Relaxed structures from a DFT study of an O vacancy near the interface of amorphous HfO2 on amorphous InGa3Zn2O8

They can include metastable forms and reference structures, such as a clean host or a free molecule. Learned potentials proposed many of the starting structures, and made any amorphous part.

A periodic cell (Ga30Hf40In10O159Zn20, charge +2), relaxed in r2SCAN:
259
Lattice="11 0 0 0 11 0 0 0 25.96" pbc="T T T"
O 8.149 1.247 0.051
Ga 0.869 4.816 0.129
O 5.727 8.746 0.302
O 0.63 1.266 0.442
Ga 1.675 9.301 0.424
O 0.413 7.948 0.629
O 4.12 10.99 0.638
O 4.323 5.73 0.755
O 10.017 5.746 0.768
O 3.207 8.317 0.867
Zn 4.666 1.841 0.99
In 9.696 2.322 1.165
O 7.818 9.599 1.274
Zn 7.385 0.466 1.655
O 7.177 5.918 1.676
Zn 6.99 7.868 1.683
In 9.89 9.644 1.731
O 1.548 5.356 1.787
Ga 4.535 9.531 1.794
O 1.022 10.234 1.933
Zn 5.586 4.811 1.993
Ga 1.366 1.211 2.172
Ga 0.147 6.851 2.186
O 3.086 1.851 2.276
O 9.304 0.615 2.449
O 5.547 2.894 2.383
O 8.556 3.558 2.426
O 9.359 7.66 2.43
Ga 8.838 5.399 2.538
In 3.243 6.679 2.465
O 0.273 2.706 2.68
O 5.152 7.893 2.818
O 5.911 0.019 2.871
O 1.507 7.706 3.15
Ga 0.85 4.312 3.309
O 3.431 9.894 3.345
Zn 7.138 2.893 3.466
Zn 3.638 3.239 3.476
O 4.305 5.079 3.536
O 10.53 5.549 3.47
Zn 4.092 0.65 3.646
Ga 1.551 9.512 3.696
O 1.2 0.609 4.073
O 10.367 9.507 4.082
O 8.125 5.989 4.253
In 10.098 0.549 4.42
Ga 6.812 10.581 4.412
In 9.045 7.867 4.506
O 2.08 4.169 4.641
Ga 5.379 7.812 4.649
O 7.075 8.8 4.626
O 3.374 7.005 4.944
O 8.099 0.885 4.957
O 3.765 1.906 5.098
O 6.609 3.504 5.165
Ga 3.524 5.213 5.297
Ga 7.193 5.166 5.559
O 1.702 9.406 5.603
O 5.826 6.386 5.726
O 5.866 0.212 5.879
In 1.959 1.141 5.958
Zn 5.05 2.868 6.212
Ga 2.797 8.126 6.244
O 4.63 8.698 6.373
O 10.853 0.39 6.505
O 9.753 7.911 6.46
Zn 0.021 9.343 6.593
Ga 7.421 1.024 6.719
O 4.085 4.487 6.9
Ga 4.801 10.381 7.113
O 1.23 2.668 7.24
Ga 10.644 3.509 7.19
O 8.008 5.214 7.253
O 10.665 5.259 7.297
O 3.103 0.058 7.4
Zn 5.708 7.265 7.406
O 9.253 2.411 7.55
O 6.374 2.286 7.552
Ga 9.103 6.694 7.662
O 2.072 7.553 7.812
O 8.375 10.779 7.753
Ga 9.99 0.618 8.193
O 7.441 7.688 8.225
Zn 0.954 6.045 8.417
In 7.72 3.619 8.645
O 0.406 9.889 8.626
O 5.871 10.483 8.571
Ga 4.245 4.687 8.831
O 4.602 6.681 8.885
Ga 7.488 9.461 8.866
Ga 2.237 10.344 8.893
Zn 1.898 2.625 9.012
Zn 5.53 1.532 9.199
O 3.86 2.864 9.172
O 10.227 6.957 9.229
Ga 2.943 7.431 9.524
O 6.06 4.64 9.589
O 2.439 5.509 9.644
O 3.541 9.227 9.57
O 2.018 0.786 9.97
O 9.957 1.033 10.013
Ga 10.758 8.768 10.029
O 7.243 2.072 10.057
O 8.973 9.378 10.122
In 6.354 6.665 10.206
O 8.9 4.205 10.403
O 6.449 8.873 10.474
O 1.385 7.901 10.605
O 1.14 3.181 10.687
Ga 9.58 5.911 10.698
Ga 4.898 9.914 10.732
O 4.93 0.729 10.832
Ga 8.364 0.964 11.013
Zn 0.54 0.503 11.135
In 3.385 2.001 11.243
O 8.175 6.907 11.18
Ga 1.871 4.793 11.44
Zn 7.245 3.51 11.518
O 3.584 4.03 11.696
O 10.998 5.352 11.692
Ga 7.977 8.852 11.691
O 5.071 6.709 11.851
O 0.11 9.645 11.857
In 10.285 3.193 12.022
O 7.743 10.717 12.211
O 4.51 9.364 12.41
O 8.367 2.152 12.488
Ga 4.76 5.088 12.54
Ga 1.158 8.07 12.507
O 10.978 1.328 12.789
O 2.136 6.351 12.831
O 2.797 0.943 12.921
O 6.298 4.191 12.965
Zn 5.708 8.062 13.194
O 1.302 3.741 13.275
O 10.602 7.422 13.399
O 7.603 8.272 13.371
Zn 10.396 10.471 13.464
Zn 3.474 10.244 13.651
O 9.729 4.228 13.845
Hf 0.273 5.54 13.883
Hf 7.431 0.848 14.091
Hf 1.546 1.955 14.101
O 2.11 8.647 14.078
O 4.353 5.265 14.389
Zn 8.941 7.468 14.503
O 5.727 2.072 14.697
Hf 3.199 6.937 14.714
O 8.961 10.732 14.736
Hf 5.831 4.06 15.034
O 4.931 7.969 14.966
O 0.601 10.922 15.048
O 6.145 10.656 15.242
O 8.444 2.182 15.357
O 1.698 5.651 15.368
O 2.991 2.422 15.503
O 3.348 10.585 15.539
O 7.409 5.092 15.634
O 10.131 5.965 15.647
O 0.31 2.353 15.692
Hf 9.22 4.095 15.873
Hf 9.957 0.924 16.107
Hf 4.618 1.026 16.111
O 7.971 7.928 16.107
Hf 1.59 9.512 16.137
Hf 6.18 8.902 16.395
O 2.7 7.681 16.599
O 0.028 8.158 16.651
O 5.461 4.013 17.033
O 10.992 4.146 17.15
Hf 0.748 6.261 17.072
Hf 1.835 3.031 17.153
O 5.499 7.227 17.544
O 10.191 10.439 17.472
O 5.989 1.258 17.593
Hf 9.17 8.582 17.635
O 8.477 4.347 17.813
Hf 6.834 5.652 17.782
O 7.54 9.783 17.815
O 3.54 1.926 17.889
O 9.535 1.886 17.899
O 4.976 9.756 17.902
O 2.219 10.074 17.892
O 2.238 4.862 18.011
Hf 3.699 8.124 18.431
O 1.084 1.748 18.497
O 8.237 6.949 18.632
Hf 5.322 2.871 18.797
O 10.783 5.804 18.883
Hf 10.059 3.693 18.974
O 1.665 7.541 18.984
Hf 6.429 10.95 19.173
Hf 10.093 0.443 19.252
Hf 2.716 0.513 19.289
O 6.124 4.812 19.453
O 10.143 8.509 19.47
O 3.863 6.495 19.683
O 6.96 2.163 19.815
Hf 1.801 5.642 19.905
O 4.68 0.944 19.977
O 3.283 9.445 20.097
O 0.815 10.815 20.148
O 8.365 10.819 20.103
O 0.784 3.891 20.291
Hf 9.47 6.648 20.252
O 4.238 3.439 20.439
O 9.901 2.102 20.468
O 8.994 4.647 20.532
Hf 0.99 8.81 20.517
O 6.156 9.651 20.794
O 2.408 1.586 21.125
Hf 4.759 5.324 21.168
Hf 7.6 3.304 21.336
O 0.358 6.782 21.255
Hf 0.612 2.288 21.532
O 8.2 7.6 21.52
O 2.663 5.566 21.722
Hf 4.401 9.039 21.85
O 10.286 9.515 21.842
Hf 8.087 9.612 21.752
Hf 4.245 1.992 21.987
O 6.687 4.972 22.054
O 5.241 7.144 22.056
O 2.279 8.413 22.113
O 6.247 2.152 22.548
O 4.343 10.945 22.511
O 4.258 3.957 22.909
O 8.701 2.777 22.956
Hf 1.598 6.725 23.033
Hf 7.085 6.779 23.087
O 0.395 0.93 23.211
O 0.551 3.423 23.155
O 6.827 8.83 23.32
O 8.627 10.617 23.47
O 9.01 5.982 23.559
Hf 10.695 10.105 23.695
O 0.246 8.126 23.849
O 3.197 1.657 24.005
Hf 9.726 4.177 23.975
O 4.12 8.869 23.995
O 3.065 6.276 24.377
Hf 7.053 2.134 24.477
O 0.377 5.714 24.515
Hf 3.979 10.815 24.543
O 5.783 5.979 24.598
Hf 1.306 2.039 24.699
O 6.099 0.225 24.759
Hf 4.103 4.415 24.794
O 1.82 10.312 24.867
O 8.036 3.867 25.147
Hf 7.518 9.699 25.084
Hf 9.999 7.249 25.187
O 7.949 7.507 25.202
O 5.404 2.946 25.428
Hf 4.465 7.419 25.355
O 9.686 9.48 25.443
O 2.325 3.735 25.487
O 10.697 3.379 25.591
Zn 7.37 5.526 25.768

A periodic cell (Ga30Hf40In10O159Zn20, charge +2), relaxed in r2SCAN:
259
Lattice="11 0 0 0 11 0 0 0 25.96" pbc="T T T"
O 6.266 8.407 0.012
Ga 0.933 4.879 0.186
O 0.551 1.385 0.457
Ga 1.809 9.345 0.547
O 4.313 10.985 0.627
O 4.502 5.763 0.807
O 0.503 8.068 0.834
In 9.558 2.422 0.898
O 3.451 8.459 0.928
Zn 4.784 1.875 0.966
O 10.276 5.864 0.996
O 7.754 9.899 1.334
Zn 7.278 0.777 1.717
O 1.848 5.523 1.709
O 7.173 5.858 1.699
Zn 7.071 7.977 1.746
In 9.82 9.835 1.801
O 1.037 10.366 1.934
Zn 5.653 4.592 1.994
Ga 1.409 1.296 2.146
O 6.269 2.681 2.059
Ga 4.498 9.804 2.064
O 3.194 1.98 2.159
Ga 0.516 6.772 2.293
O 9.014 7.774 2.394
O 9.294 0.96 2.474
Ga 8.881 5.779 2.491
In 3.45 6.787 2.505
O 0.836 3.101 2.591
O 9 3.782 2.595
Zn 2.677 3.815 2.656
O 5.814 0.07 2.91
O 5.232 8.089 2.895
O 1.703 7.891 3.152
O 4.193 4.83 3.411
Zn 7.472 2.944 3.548
O 3.367 10.182 3.476
Ga 10.616 3.956 3.613
O 10.629 5.787 3.619
Ga 1.53 9.691 3.73
Zn 4.013 1.015 3.807
O 10.258 9.681 3.962
O 1.153 0.718 4.063
O 8.174 6.11 4.315
In 10.06 0.771 4.512
In 9.058 8.022 4.533
Ga 6.665 10.773 4.503
Ga 5.55 8.03 4.704
O 7.116 9.02 4.831
O 3.201 6.67 4.9
O 7.988 0.973 5.049
O 6.495 3.645 5.008
O 3.437 2.31 5.116
O 10.227 2.938 5.071
Ga 4.229 5.208 5.26
O 5.355 0.415 5.607
Ga 7.264 5.184 5.555
O 5.786 6.393 5.584
O 1.621 9.289 5.577
In 1.87 1.269 6.02
Zn 5.041 2.668 6.133
Ga 2.673 7.914 6.092
O 4.535 8.624 6.251
O 9.757 7.931 6.472
O 10.861 0.363 6.563
Zn 0.054 9.327 6.701
Ga 10.471 3.435 6.831
Ga 7.747 1.207 6.89
O 4.309 4.441 6.9
Ga 4.685 10.376 6.947
O 1.111 2.752 7.293
O 7.918 5.206 7.268
O 10.525 5.185 7.299
O 3.008 0.029 7.358
Zn 5.65 7.258 7.384
O 6.389 2.266 7.494
O 9.157 2.338 7.637
Ga 9.136 6.635 7.63
O 1.996 7.466 7.734
O 8.459 10.743 7.796
O 7.403 7.657 8.147
Ga 10.092 0.528 8.315
Zn 0.911 5.896 8.337
O 5.901 10.443 8.283
In 7.685 3.627 8.71
O 0.388 9.886 8.674
Ga 4.257 4.631 8.816
O 4.562 6.646 8.844
Ga 7.461 9.431 8.787
Ga 2.241 10.353 8.903
Zn 1.79 2.688 9.025
Zn 5.534 1.419 9.083
O 3.808 2.829 9.121
O 10.208 6.927 9.221
Ga 2.865 7.386 9.439
O 3.517 9.175 9.525
O 6.031 4.626 9.627
O 2.391 5.467 9.595
O 1.969 0.791 9.961
Ga 10.724 8.724 10.044
O 9.97 1.03 10.101
O 7.188 2.024 10.057
O 8.941 9.355 10.101
In 6.321 6.665 10.173
O 8.861 4.179 10.446
O 6.41 8.887 10.393
O 1.369 7.889 10.581
O 4.85 0.633 10.666
Ga 9.556 5.888 10.695
O 1.148 3.156 10.757
Ga 4.828 9.831 10.753
Ga 8.328 0.927 11.008
O 8.141 6.899 11.136
Zn 0.573 0.487 11.217
In 3.403 2.002 11.161
Ga 1.868 4.808 11.438
Zn 7.242 3.469 11.57
O 3.591 4.042 11.631
O 10.984 5.338 11.677
Ga 7.936 8.839 11.657
O 0.098 9.631 11.844
O 5.095 6.714 11.851
In 10.299 3.136 12.015
O 7.671 10.693 12.197
O 4.514 9.349 12.449
O 8.382 2.102 12.486
Ga 4.763 5.082 12.508
Ga 1.162 8.063 12.489
O 2.12 6.353 12.794
O 2.88 0.979 12.895
O 0.048 1.318 12.885
O 6.237 4.118 12.984
Zn 5.721 8.037 13.232
O 1.349 3.786 13.308
O 7.613 8.254 13.347
O 10.596 7.439 13.38
Zn 10.384 10.408 13.475
Zn 3.453 10.244 13.669
O 9.743 4.192 13.796
Hf 0.247 5.553 13.859
Hf 7.437 0.815 14.094
Hf 1.674 2.029 14.086
O 2.124 8.638 14.055
O 4.288 5.266 14.336
Zn 8.95 7.518 14.529
O 5.774 2.028 14.717
Hf 3.185 6.944 14.703
O 8.92 10.673 14.737
O 4.929 7.949 14.987
Hf 5.679 4.012 15.059
O 0.477 10.688 15.076
O 8.53 2.14 15.324
O 1.661 5.695 15.346
O 6.128 10.616 15.272
O 3.146 2.542 15.478
O 3.267 10.641 15.539
O 7.284 5.059 15.589
O 10.063 5.971 15.593
O 0.547 2.095 15.77
Hf 9.099 4.119 15.78
Hf 9.982 0.839 16.101
Hf 4.635 0.988 16.119
O 7.969 7.911 16.143
Hf 1.568 9.447 16.173
Hf 6.179 8.866 16.437
O 2.719 7.674 16.602
O 0 8.099 16.725
O 10.96 4.093 17.001
O 5.401 3.947 17.052
Hf 0.681 6.193 17.066
Hf 1.869 2.989 17.153
O 10.102 10.384 17.52
O 5.97 1.202 17.626
O 5.493 7.185 17.561
O 8.447 4.268 17.706
Hf 9.142 8.492 17.747
Hf 6.848 5.617 17.808
O 3.505 1.847 17.877
O 9.55 1.831 17.884
O 4.937 9.72 17.922
O 7.486 9.682 17.927
O 2.14 10.095 17.916
O 2.183 4.827 18.009
Hf 3.698 8.078 18.432
O 1.062 1.825 18.599
O 8.248 6.836 18.674
Hf 5.286 2.833 18.807
Hf 10.073 3.641 18.873
O 10.764 5.746 18.891
O 1.67 7.505 18.988
Hf 6.407 10.926 19.224
Hf 10.065 0.424 19.267
Hf 2.658 0.505 19.319
O 6.09 4.756 19.44
O 10.144 8.418 19.552
O 3.858 6.457 19.68
O 6.921 2.084 19.807
Hf 1.796 5.618 19.916
O 4.619 0.933 20.003
O 3.264 9.407 20.098
O 8.359 10.796 20.13
O 8.858 4.518 20.242
O 0.769 10.781 20.179
O 4.164 3.442 20.414
O 0.721 3.92 20.354
Hf 9.477 6.486 20.429
O 9.841 2.091 20.491
Hf 0.978 8.764 20.497
O 6.141 9.73 20.953
O 2.34 1.601 21.156
Hf 4.759 5.314 21.161
Hf 7.644 3.248 21.269
O 0.423 6.784 21.269
O 8.054 7.657 21.314
Hf 0.548 2.321 21.549
O 2.677 5.588 21.747
Hf 8.105 9.606 21.8
Hf 4.366 9.024 21.858
O 10.262 9.463 21.927
Hf 4.203 1.987 21.962
O 6.65 4.877 21.999
O 5.31 7.158 22.049
O 2.285 8.435 22.158
O 6.223 2.122 22.49
O 9.169 5.687 22.462
O 4.199 10.943 22.509
O 4.24 3.947 22.88
Hf 7.259 6.644 22.932
O 8.661 2.852 22.995
Hf 1.642 6.758 23.057
O 0.466 3.48 23.181
O 0.405 0.948 23.267
O 7.267 8.653 23.527
O 8.655 10.763 23.475
Hf 10.649 10.15 23.721
Hf 9.659 4.393 23.916
O 3.16 1.716 24.033
O 0.332 8.202 23.965
O 4.263 8.902 24.025
Hf 7.072 2.149 24.367
O 3.116 6.328 24.416
O 0.349 5.802 24.546
O 5.811 5.916 24.516
Hf 3.911 10.852 24.534
O 6.058 0.288 24.633
Hf 1.269 2.164 24.699
Hf 4.143 4.456 24.737
O 8.528 6.409 24.737
O 1.899 10.333 24.98
Hf 7.499 9.951 25.139
O 8.148 3.753 25.279
O 5.443 2.997 25.379
Hf 4.631 7.436 25.358
Hf 10.196 7.356 25.38
O 2.364 3.801 25.517
O 9.596 9.396 25.49
O 10.727 3.539 25.58
Zn 7.221 5.365 25.805
O 8.152 1.131 25.859

A periodic cell (Ga30Hf40In10O159Zn20, charge +1, net moment 1 μB), relaxed in r2SCAN:
259
Lattice="11 0 0 0 11 0 0 0 25.96" pbc="T T T"
O 8.138 1.252 0.053
Ga 0.852 4.826 0.152
O 5.737 8.751 0.296
O 0.645 1.271 0.436
Ga 1.672 9.301 0.441
O 0.419 7.942 0.63
O 4.123 10.989 0.644
O 4.326 5.725 0.755
O 10.022 5.747 0.766
O 3.212 8.322 0.879
Zn 4.682 1.835 1.016
In 9.689 2.342 1.17
O 7.817 9.614 1.283
Zn 7.382 0.479 1.68
O 7.178 5.927 1.684
Zn 6.991 7.879 1.702
O 1.539 5.368 1.806
Ga 4.541 9.544 1.819
In 9.882 9.669 1.773
O 1.018 10.247 1.937
Zn 5.602 4.795 2.002
Ga 1.373 1.221 2.175
Ga 0.136 6.856 2.196
O 3.095 1.857 2.282
O 9.3 0.655 2.448
O 5.584 2.879 2.394
O 8.545 3.565 2.439
O 9.348 7.665 2.438
In 3.231 6.685 2.481
O 0.293 2.729 2.646
Ga 8.818 5.402 2.578
O 5.157 7.908 2.813
O 5.894 0.003 2.882
O 1.486 7.732 3.147
Ga 0.834 4.316 3.351
O 3.421 9.894 3.361
Zn 7.17 2.831 3.516
Zn 3.636 3.249 3.489
O 4.323 5.085 3.522
O 10.517 5.56 3.481
Zn 4.07 0.648 3.677
Ga 1.531 9.537 3.716
O 1.207 0.615 4.082
O 10.304 9.571 4.063
O 8.101 6.009 4.273
In 10.094 0.642 4.443
Ga 6.791 10.602 4.448
In 9.025 7.9 4.516
O 2.11 4.21 4.639
O 7.051 8.816 4.644
Ga 5.351 7.841 4.655
O 8.055 0.95 4.908
O 3.367 7.03 4.902
O 3.743 1.919 5.1
O 6.573 3.502 5.173
Ga 3.579 5.247 5.296
Ga 7.147 5.168 5.555
O 1.652 9.373 5.608
O 5.764 6.38 5.708
O 5.875 0.244 5.916
In 1.924 1.2 5.986
Zn 5.015 2.862 6.233
Ga 2.771 8.115 6.234
O 4.606 8.702 6.376
O 10.819 0.351 6.523
O 9.747 7.875 6.455
Ga 10.503 3.449 6.643
Zn 10.988 9.332 6.636
Ga 7.474 1.145 6.719
O 4.071 4.497 6.904
Ga 4.799 10.392 7.119
O 1.095 2.661 7.234
O 7.897 5.227 7.265
O 3.087 0.055 7.376
O 10.522 5.13 7.371
Zn 5.699 7.252 7.408
O 9.101 2.354 7.457
O 6.308 2.301 7.581
Ga 9.129 6.61 7.635
O 8.326 10.779 7.741
O 2.05 7.43 7.76
Ga 9.924 0.683 8.163
O 7.428 7.673 8.221
Zn 0.935 5.886 8.327
In 7.726 3.615 8.645
O 0.423 9.821 8.621
O 5.818 10.434 8.62
Ga 4.227 4.674 8.841
Ga 7.481 9.448 8.846
O 4.58 6.661 8.89
Ga 2.217 10.354 8.872
Zn 1.76 2.685 8.98
Zn 5.491 1.541 9.201
O 3.774 2.872 9.155
O 10.226 6.926 9.218
Ga 2.885 7.402 9.484
O 3.493 9.199 9.539
O 6.046 4.617 9.627
O 2.4 5.483 9.635
O 1.951 0.794 9.933
O 9.924 1.041 9.996
Ga 10.749 8.717 9.997
O 7.213 2.064 10.063
O 8.972 9.363 10.114
In 6.351 6.659 10.195
O 8.885 4.186 10.426
O 6.447 8.854 10.479
O 1.365 7.87 10.615
O 1.153 3.16 10.737
Ga 9.578 5.893 10.68
Ga 4.884 9.907 10.663
O 4.854 0.727 10.802
Ga 8.339 0.96 11.006
Zn 0.494 0.471 11.111
In 3.301 2.01 11.191
O 8.175 6.889 11.184
Ga 1.865 4.803 11.439
Zn 7.215 3.508 11.505
O 3.573 4.032 11.702
O 10.986 5.337 11.703
Ga 7.977 8.838 11.675
O 5.084 6.695 11.861
O 0.097 9.631 11.863
In 10.268 3.185 12.024
O 7.738 10.71 12.21
O 4.497 9.368 12.363
O 8.348 2.144 12.493
Ga 4.762 5.075 12.538
Ga 1.148 8.068 12.502
O 10.97 1.319 12.784
O 2.127 6.345 12.838
O 2.79 0.954 12.911
O 6.297 4.176 12.982
Zn 5.695 8.081 13.167
O 1.296 3.739 13.306
O 10.602 7.417 13.417
O 7.593 8.278 13.364
Zn 10.387 10.463 13.459
Zn 3.472 10.254 13.609
O 9.721 4.219 13.858
Hf 0.267 5.531 13.888
Hf 7.431 0.846 14.082
Hf 1.539 1.947 14.094
O 2.112 8.642 14.073
O 4.348 5.255 14.395
Zn 8.934 7.479 14.487
O 5.724 2.064 14.708
Hf 3.199 6.93 14.705
O 8.955 10.728 14.735
Hf 5.825 4.053 15.036
O 4.932 7.965 14.954
O 0.589 10.907 15.053
O 6.143 10.649 15.244
O 8.441 2.176 15.362
O 1.697 5.652 15.373
O 2.986 2.406 15.509
O 3.351 10.577 15.512
O 7.403 5.085 15.647
O 0.31 2.337 15.702
O 10.13 5.957 15.66
Hf 9.216 4.09 15.877
Hf 9.951 0.915 16.108
Hf 4.615 1.014 16.11
O 7.975 7.928 16.1
Hf 1.604 9.506 16.119
Hf 6.178 8.893 16.384
O 2.708 7.675 16.598
O 0.033 8.159 16.656
O 5.459 4.007 17.044
Hf 0.746 6.258 17.071
Hf 1.83 3.02 17.153
O 10.989 4.136 17.155
O 5.5 7.218 17.543
O 10.171 10.434 17.479
O 5.985 1.25 17.598
Hf 9.168 8.574 17.635
O 8.474 4.34 17.823
Hf 6.829 5.64 17.788
O 7.532 9.767 17.821
O 3.537 1.921 17.895
O 9.533 1.881 17.905
O 4.972 9.748 17.894
O 2.225 10.078 17.878
O 2.235 4.854 18.014
Hf 3.699 8.118 18.429
O 1.081 1.741 18.504
O 8.236 6.941 18.633
Hf 5.318 2.861 18.803
O 10.782 5.8 18.886
Hf 10.058 3.688 18.977
O 1.666 7.539 18.987
Hf 6.428 10.942 19.174
Hf 10.094 0.438 19.254
Hf 2.715 0.505 19.29
O 6.125 4.803 19.465
O 10.141 8.503 19.474
O 3.862 6.487 19.684
O 6.958 2.157 19.82
Hf 1.8 5.639 19.905
O 4.678 0.937 19.98
O 3.283 9.441 20.096
O 0.817 10.805 20.146
O 8.364 10.815 20.104
O 0.784 3.888 20.294
Hf 9.467 6.645 20.254
O 4.238 3.434 20.449
O 9.903 2.096 20.472
O 8.994 4.644 20.538
Hf 0.988 8.804 20.523
O 6.155 9.651 20.8
O 2.406 1.583 21.128
Hf 4.756 5.322 21.178
Hf 7.59 3.307 21.339
O 0.356 6.78 21.258
Hf 0.611 2.286 21.537
O 8.201 7.601 21.521
O 2.659 5.564 21.724
O 10.288 9.519 21.849
Hf 8.091 9.613 21.76
Hf 4.4 9.039 21.856
Hf 4.239 1.993 22.001
O 6.684 4.975 22.062
O 5.242 7.146 22.055
O 2.28 8.41 22.116
O 4.335 10.945 22.516
O 6.242 2.153 22.551
O 4.255 3.961 22.921
O 8.695 2.783 22.956
Hf 1.597 6.722 23.042
Hf 7.085 6.785 23.097
O 0.398 0.933 23.218
O 0.545 3.43 23.152
O 6.832 8.834 23.324
O 8.632 10.619 23.476
O 9.008 5.987 23.558
Hf 10.7 10.107 23.708
O 0.243 8.126 23.848
O 3.196 1.658 24.011
Hf 9.722 4.183 23.975
O 4.126 8.867 23.999
O 3.071 6.284 24.377
Hf 7.045 2.138 24.486
O 0.377 5.715 24.518
O 5.788 5.987 24.605
Hf 3.975 10.811 24.553
Hf 1.306 2.055 24.704
O 6.096 0.227 24.756
Hf 4.101 4.423 24.812
O 1.823 10.295 24.871
O 8.032 3.874 25.148
Hf 7.52 9.706 25.098
Hf 10.004 7.257 25.199
O 7.955 7.514 25.206
O 5.4 2.947 25.436
Hf 4.467 7.424 25.374
O 2.317 3.751 25.492
O 9.691 9.487 25.456
O 10.692 3.381 25.589
Zn 7.378 5.535 25.78
